Relaxed structures: P42/mnm SnO2(110) on I4/mmm Ba2ZrO4(001)

4 cells of SnO2(110) on 5 of Ba2ZrO4(001), with [1-1-2] along [2-10]; the film is strained by +3.1% and −1.6% in the plane and −0.9% along its normal. The learned potential PET-MAD placed the film on the substrate, for up to three pairs of terminations. DFT then relaxed up to 6 Å on each side of the interface, with the rest of the substrate held and the rest of the film rigid, and the same atoms of each slab alone.

The interface (30 Ba, 156 O, 48 Sn and 15 Zr atoms), relaxed in r2SCAN+rVV10:
249
Lattice="4.1816 8.3632 0 -8.3632 4.1816 0 0 0 53.76" pbc="T T F"
O -4.193 4.186 7.366
O -0.012 4.186 7.366
O -4.193 8.367 7.366
O -0.012 8.367 7.366
O 4.17 8.367 7.366
Ba -2.087 2.093 7.484
Ba -6.269 6.275 7.484
Ba -2.087 6.275 7.484
Ba 2.094 6.275 7.484
Ba -2.087 10.457 7.484
Zr -0.003 0.002 9.431
O -4.188 2.093 9.436
O -0.007 2.093 9.436
O -6.277 4.179 9.434
Zr -4.185 4.184 9.431
O -2.095 4.179 9.434
Zr -0.003 4.184 9.431
O 2.086 4.179 9.434
O -4.188 6.275 9.436
O -0.007 6.275 9.436
Zr -4.185 8.366 9.431
O -2.095 8.36 9.434
Zr -0.003 8.366 9.431
O 2.086 8.36 9.434
O -4.188 10.457 9.436
Ba -2.094 2.091 11.439
Ba -6.276 6.273 11.439
Ba -2.094 6.273 11.439
Ba 2.088 6.273 11.439
Ba -2.094 10.454 11.439
O -0.005 0.008 11.581
O -4.187 4.19 11.581
O -0.005 4.19 11.581
O -4.187 8.371 11.581
O -0.005 8.371 11.581
O -2.091 2.091 14.044
O -6.272 6.272 14.044
O -2.091 6.272 14.044
O 2.091 6.272 14.044
O -2.091 10.454 14.044
Ba 0 0 14.18
Ba -4.182 4.182 14.18
Ba 0 4.182 14.18
Ba -4.182 8.363 14.18
Ba 0 8.363 14.18
O -4.182 2.091 16.162
Zr -2.091 2.091 16.162
O 0 2.091 16.162
O -6.272 4.182 16.162
O -2.091 4.182 16.162
O 2.091 4.182 16.162
Zr -6.272 6.272 16.162
O -4.182 6.272 16.162
Zr -2.091 6.272 16.162
O 0 6.272 16.162
Zr 2.091 6.272 16.162
O -2.091 8.363 16.162
O 2.091 8.363 16.162
O -4.182 10.454 16.162
Zr -2.091 10.454 16.162
Ba 0 0 18.145
Ba -4.182 4.182 18.145
Ba 0 4.182 18.145
Ba -4.182 8.363 18.145
Ba 0 8.363 18.145
O -2.091 2.091 18.281
O -6.272 6.272 18.281
O -2.091 6.272 18.281
O 2.091 6.272 18.281
O -2.091 10.454 18.281
O -4.327 4.193 20.727
O 0.152 8.348 20.728
O 0.129 4.106 20.788
O -8.362 4.181 20.759
O -4.306 8.435 20.787
Ba -2.144 2.123 20.895
Ba 2.03 6.182 20.914
Ba -2.088 6.271 20.909
Ba -6.207 6.36 20.914
Ba -2.033 10.418 20.895
Zr -8.361 4.18 22.708
O -2.1 4.204 22.656
O -2.075 8.336 22.654
O -4.179 2.089 22.811
Zr -4.19 4.198 22.897
O 0.003 6.238 22.895
O -4.179 6.302 22.895
Zr 0.014 8.343 22.898
O -0.003 2.031 23
Zr -0.036 4.15 22.958
Zr -4.14 8.391 22.957
O -4.172 10.51 22.999
O -6.325 4.193 23.092
O 2.149 8.348 23.095
O -6.269 8.361 23.081
O -3.915 4.137 24.86
Ba -2.089 6.271 24.875
O -0.264 8.401 24.861
Ba -2.235 2.1 24.999
O -0.326 4.093 24.976
Ba 2.165 6.222 24.982
Ba -6.339 6.317 24.984
O -3.848 8.448 24.974
Ba -1.939 10.444 25.001
O -8.353 4.177 26.05
O -4.172 2.087 27.037
O -5.309 5.265 27.148
O 1.147 7.273 27.148
O -6.264 8.36 27.149
Sn -8.354 4.177 28.013
O -1.73 1.282 28.132
O -2.431 11.255 28.131
Sn -4.693 3.658 28.228
O -2.72 4.347 28.161
O -1.441 8.19 28.162
Sn 0.531 8.88 28.228
O 0.651 2.02 28.296
O -0.385 5.131 28.344
O -3.776 7.407 28.343
O -4.812 10.516 28.297
Sn 1.594 5.734 28.394
Sn -5.755 6.804 28.394
Sn -1.009 3.166 28.473
Sn -3.151 9.372 28.474
Sn -2.08 6.268 28.578
O -4.172 2.087 29.633
O -5.165 5.207 29.684
O 1.002 7.33 29.684
O -6.263 8.359 29.727
O -8.352 4.178 30.279
O -1.06 3.151 30.453
O -2.079 6.269 30.521
O -3.098 9.386 30.453
Sn -0.499 1.526 31.665
Sn -4.17 2.087 31.678
O -5.913 3.246 31.714
O -3.472 4.055 31.729
Sn -5.213 5.214 31.703
O 0.362 5.341 31.731
O 2.795 6.157 31.707
O -6.955 6.38 31.71
O -4.522 7.196 31.728
Sn 1.053 7.323 31.703
Sn -6.261 8.359 31.735
O -0.687 8.482 31.731
O 1.753 9.291 31.711
Sn -3.661 11.011 31.665
Sn -1.551 4.685 31.799
Sn -2.608 7.852 31.799
O -1.036 3.132 32.999
O -8.354 4.177 32.999
O -2.082 6.268 32.999
O -3.127 9.404 32.999
O -4.167 2.087 33.752
O -5.213 5.224 33.752
O 1.06 7.314 33.752
O -6.258 8.36 33.752
O -1.717 1.156 35.041
O 0.699 1.976 35.039
Sn -1.032 3.134 35.041
Sn -4.69 3.656 35.041
Sn -8.35 4.179 35.041
O -2.762 4.292 35.041
O -0.347 5.112 35.039
Sn 1.582 5.747 35.041
Sn -2.077 6.27 35.041
Sn -5.736 6.792 35.041
O -3.808 7.429 35.041
O -1.392 8.249 35.039
Sn 0.537 8.883 35.041
Sn -3.122 9.406 35.041
O -4.853 10.565 35.041
O -2.437 11.385 35.039
O -4.173 2.086 36.33
O -5.218 5.223 36.33
O 1.054 7.313 36.33
O -6.263 8.359 36.33
O -1.031 3.133 37.082
O -8.349 4.178 37.082
O -2.077 6.269 37.082
O -3.122 9.405 37.082
Sn -0.509 1.565 38.371
Sn -4.168 2.088 38.371
O -5.899 3.247 38.371
O -3.483 4.067 38.37
Sn -1.554 4.701 38.371
Sn -5.213 5.225 38.371
O 0.374 5.338 38.371
O 2.79 6.158 38.37
O -6.944 6.383 38.371
O -4.528 7.203 38.37
Sn 1.059 7.315 38.371
Sn -2.599 7.838 38.371
Sn -6.259 8.361 38.371
O -0.672 8.474 38.371
O 1.744 9.294 38.37
Sn -3.645 10.974 38.371
O -1.036 3.132 39.66
O -8.354 4.177 39.66
O -2.082 6.268 39.66
O -3.127 9.404 39.66
O -4.167 2.087 40.412
O -5.213 5.224 40.412
O 1.06 7.314 40.412
O -6.258 8.36 40.412
Sn -4.694 3.654 41.645
Sn 1.578 5.745 41.645
Sn -5.739 6.79 41.645
Sn 0.533 8.881 41.645
O -1.732 1.158 41.692
O 0.707 1.97 41.683
Sn -1.035 3.132 41.736
Sn -8.353 4.177 41.736
O -2.777 4.294 41.692
O -0.339 5.106 41.683
Sn -2.08 6.268 41.736
O -3.822 7.43 41.692
O -1.384 8.243 41.683
Sn -3.126 9.404 41.736
O -4.868 10.566 41.692
O -2.429 11.379 41.683
O -5.223 5.221 42.948
O 1.049 7.311 42.948
O -6.269 8.357 42.948
O 0.004 10.448 42.948
O -1.028 3.132 43.767
O -8.346 4.178 43.767
O -2.074 6.269 43.767
O -3.119 9.405 43.767
Sn -4.173 2.087 44.932
Sn -5.219 5.224 44.932
Sn 1.054 7.314 44.932
Sn -6.264 8.36 44.932
Sn -0.515 1.564 45.215
O -5.853 3.27 45.203
O -3.539 4.041 45.181
Sn -1.56 4.701 45.215
O 0.419 5.361 45.203
O 2.733 6.132 45.181
O -6.899 6.406 45.203
O -4.584 7.177 45.181
Sn -2.606 7.837 45.215
O -0.626 8.497 45.203
O 1.688 9.268 45.181
Sn -3.651 10.973 45.215
O -1.053 3.128 46.347
O -2.099 6.264 46.347
O 4.174 8.355 46.347
O -3.144 9.4 46.347

The strained slab of P42/mnm SnO2(110) alone (96 O and 48 Sn atoms), relaxed in r2SCAN+rVV10:
144
Lattice="4.1816 8.3632 0 -8.3632 4.1816 0 0 0 33.6" pbc="T T F"
O -4.167 2.087 7.161
O -5.213 5.223 7.161
O 1.06 7.314 7.162
O -6.258 8.359 7.162
O -1.67 1.177 8.333
O 0.65 1.95 8.332
Sn -4.692 3.655 8.292
O -2.716 4.313 8.333
O -0.395 5.087 8.332
Sn 1.581 5.745 8.292
Sn -5.737 6.791 8.292
O -3.761 7.449 8.333
O -1.441 8.223 8.332
Sn 0.535 8.882 8.292
O -4.807 10.585 8.334
O -2.486 11.359 8.332
Sn -1.033 3.132 8.579
Sn -8.351 4.177 8.579
Sn -2.078 6.268 8.579
Sn -3.123 9.404 8.579
O -4.167 2.086 9.743
O -5.213 5.223 9.743
O 1.06 7.314 9.743
O -6.258 8.359 9.743
O -1.03 3.132 10.554
O -8.348 4.177 10.554
O -2.075 6.269 10.554
O -3.121 9.405 10.554
Sn -4.166 2.087 11.768
O -5.911 3.247 11.82
O -3.466 4.062 11.818
Sn -5.211 5.223 11.768
O 0.361 5.338 11.82
O 2.806 6.153 11.817
O -6.956 6.384 11.821
O -4.512 7.199 11.818
Sn 1.061 7.314 11.768
Sn -6.256 8.359 11.768
O -0.684 8.474 11.82
O 1.761 9.29 11.818
Sn -0.507 1.564 11.861
Sn -1.552 4.7 11.861
Sn -2.598 7.837 11.861
Sn -3.643 10.973 11.861
O -1.031 3.132 13.093
O -8.349 4.177 13.093
O -2.076 6.268 13.093
O -3.122 9.404 13.093
O -4.162 2.088 13.846
O -5.208 5.224 13.846
O 1.065 7.315 13.846
O -6.253 8.36 13.846
O -1.712 1.156 15.135
O 0.704 1.976 15.133
Sn -1.026 3.134 15.135
Sn -4.685 3.656 15.135
Sn -8.344 4.179 15.135
O -2.757 4.293 15.135
O -0.341 5.113 15.133
Sn 1.588 5.747 15.135
Sn -2.072 6.27 15.135
Sn -5.73 6.792 15.135
O -3.803 7.429 15.135
O -1.387 8.249 15.133
Sn 0.542 8.883 15.135
Sn -3.117 9.406 15.135
O -4.848 10.565 15.135
O -2.432 11.385 15.133
O -4.167 2.087 16.424
O -5.213 5.223 16.424
O 1.06 7.314 16.424
O -6.258 8.359 16.424
O -1.026 3.133 17.176
O -8.344 4.178 17.176
O -2.071 6.269 17.176
O -3.117 9.405 17.176
Sn -0.503 1.565 18.465
Sn -4.162 2.088 18.465
O -5.893 3.247 18.466
O -3.478 4.067 18.464
Sn -1.549 4.702 18.465
Sn -5.208 5.225 18.465
O 0.379 5.338 18.466
O 2.795 6.158 18.464
O -6.939 6.383 18.466
O -4.523 7.204 18.464
Sn 1.065 7.316 18.465
Sn -2.594 7.838 18.465
Sn -6.253 8.361 18.465
O -0.666 8.474 18.466
O 1.749 9.294 18.464
Sn -3.639 10.974 18.465
O -1.031 3.132 19.754
O -8.349 4.177 19.754
O -2.076 6.268 19.754
O -3.122 9.404 19.754
O -4.162 2.088 20.506
O -5.208 5.224 20.506
O 1.065 7.315 20.506
O -6.253 8.36 20.506
Sn -4.689 3.654 21.739
Sn 1.584 5.745 21.739
Sn -5.734 6.79 21.739
Sn 0.538 8.881 21.739
O -1.726 1.158 21.786
O 0.712 1.97 21.777
Sn -1.029 3.132 21.83
Sn -8.347 4.177 21.83
O -2.772 4.294 21.786
O -0.333 5.107 21.777
Sn -2.075 6.268 21.83
O -3.817 7.43 21.786
O -1.379 8.243 21.777
Sn -3.12 9.404 21.83
O -4.863 10.566 21.786
O -2.424 11.379 21.777
O -5.218 5.221 23.042
O 1.054 7.312 23.042
O -6.263 8.357 23.042
O 0.009 10.448 23.042
O -1.023 3.133 23.862
O -8.341 4.178 23.862
O -2.069 6.269 23.862
O -3.114 9.405 23.862
Sn -4.168 2.088 25.026
Sn -5.213 5.224 25.026
Sn 1.059 7.315 25.026
Sn -6.259 8.36 25.026
Sn -0.51 1.565 25.31
O -5.848 3.27 25.297
O -3.534 4.041 25.275
Sn -1.555 4.701 25.31
O 0.424 5.361 25.297
O 2.739 6.132 25.275
O -6.893 6.406 25.297
O -4.579 7.177 25.275
Sn -2.6 7.837 25.31
O -0.621 8.497 25.297
O 1.693 9.268 25.275
Sn -3.646 10.973 25.31
O -1.048 3.128 26.441
O -2.094 6.264 26.441
O -3.139 9.401 26.441
O -4.184 12.537 26.441
